Relaxed structures: P4/nmm BaZrN2(001) on Fm-3m MgO(100)

1 cell of BaZrN2(001) on 2 of MgO(100), with [010] along [001]; the film is strained by +0.5% and +0.5% in the plane and −0.3% along its normal. The learned potential PET-MAD placed the film on the substrate, for up to three pairs of terminations. DFT then relaxed up to 6 Å on each side of the interface, with the rest of the substrate held and the rest of the film rigid, and the same atoms of each slab alone.

The interface (6 Ba, 18 Mg, 12 N, 18 O and 6 Zr atoms), relaxed in r2SCAN+rVV10:
60
Lattice="2.9591 2.9591 0 -2.9591 2.9591 0 0 0 56" pbc="T T F"
O 1.477 1.479 7.036
O 1.477 4.438 7.036
Mg -0.003 2.959 7.052
Mg 2.956 2.959 7.052
Mg 1.477 1.479 9.14
Mg 1.477 4.439 9.14
O -0.003 2.958 9.159
O 2.956 2.959 9.159
Mg -0.002 2.959 11.235
Mg 2.957 2.959 11.235
O 1.478 1.479 11.252
O 1.478 4.438 11.252
O 0 0 13.335
Mg -1.48 1.48 13.335
Mg 1.48 1.48 13.335
O 0 2.959 13.335
Mg 0 0 15.427
O -1.48 1.48 15.427
O 1.48 1.48 15.427
Mg 0 2.959 15.427
O 0 0 17.52
Mg -1.48 1.48 17.52
Mg 1.48 1.48 17.52
O 0 2.959 17.52
Mg 0.001 0.001 19.63
O -1.479 1.48 19.621
O 1.48 1.481 19.621
Mg 0.001 2.96 19.603
O 0.001 0.002 21.719
Mg -1.478 1.481 21.731
Mg 1.481 1.481 21.731
O 0.001 2.961 21.699
Mg 0.001 2.961 23.629
O -1.478 1.481 23.956
O 1.481 1.482 23.956
Mg 0.002 0.003 24.31
Ba 0.012 2.965 26.51
N 0.005 0.006 26.64
Zr 0.008 0.008 28.608
N -1.472 1.487 29.336
N 1.487 1.488 29.336
Zr 0.008 2.968 30.063
N 0.009 2.969 32.046
Ba 0.008 0.011 32.223
Ba 0.008 2.97 34.766
N 0.007 0.009 34.944
Zr 0.007 0.009 36.934
N -1.472 1.489 37.662
N 1.487 1.489 37.661
Zr 0.007 2.969 38.389
N 0.009 2.969 40.378
Ba 0.008 0.011 40.556
Ba 0.008 2.97 43.099
N 0.007 0.009 43.277
Zr 0.008 0.008 45.263
N -1.471 1.485 45.977
N -1.47 4.443 45.977
Zr 0.009 2.966 46.704
N 0.009 2.959 48.676
Ba -2.942 2.97 49.008

The strained slab of P4/nmm BaZrN2(001) alone (6 Ba, 12 N and 6 Zr atoms), relaxed in r2SCAN+rVV10:
24
Lattice="2.9591 2.9591 0 -2.9591 2.9591 0 0 0 35.84" pbc="T T F"
Ba 0.032 2.988 6.657
N 0 0.011 6.899
Zr 0.011 0.018 8.869
N -1.469 1.496 9.596
N 1.49 1.498 9.597
Zr 0.01 2.977 10.32
N 0.009 2.976 12.305
Ba 0.009 0.019 12.483
Ba 0.008 2.977 15.025
N 0.008 0.016 15.204
Zr 0.008 0.016 17.194
N -1.472 1.496 17.922
N 1.487 1.497 17.921
Zr 0.008 2.977 18.648
N 0.009 2.976 20.638
Ba 0.009 0.019 20.816
Ba 0.008 2.977 23.358
N 0.008 0.016 23.536
Zr 0.008 0.015 25.522
N -1.47 1.492 26.236
N 1.489 1.491 26.236
Zr 0.01 2.973 26.963
N 0.009 2.967 28.936
Ba 0.018 0.019 29.267
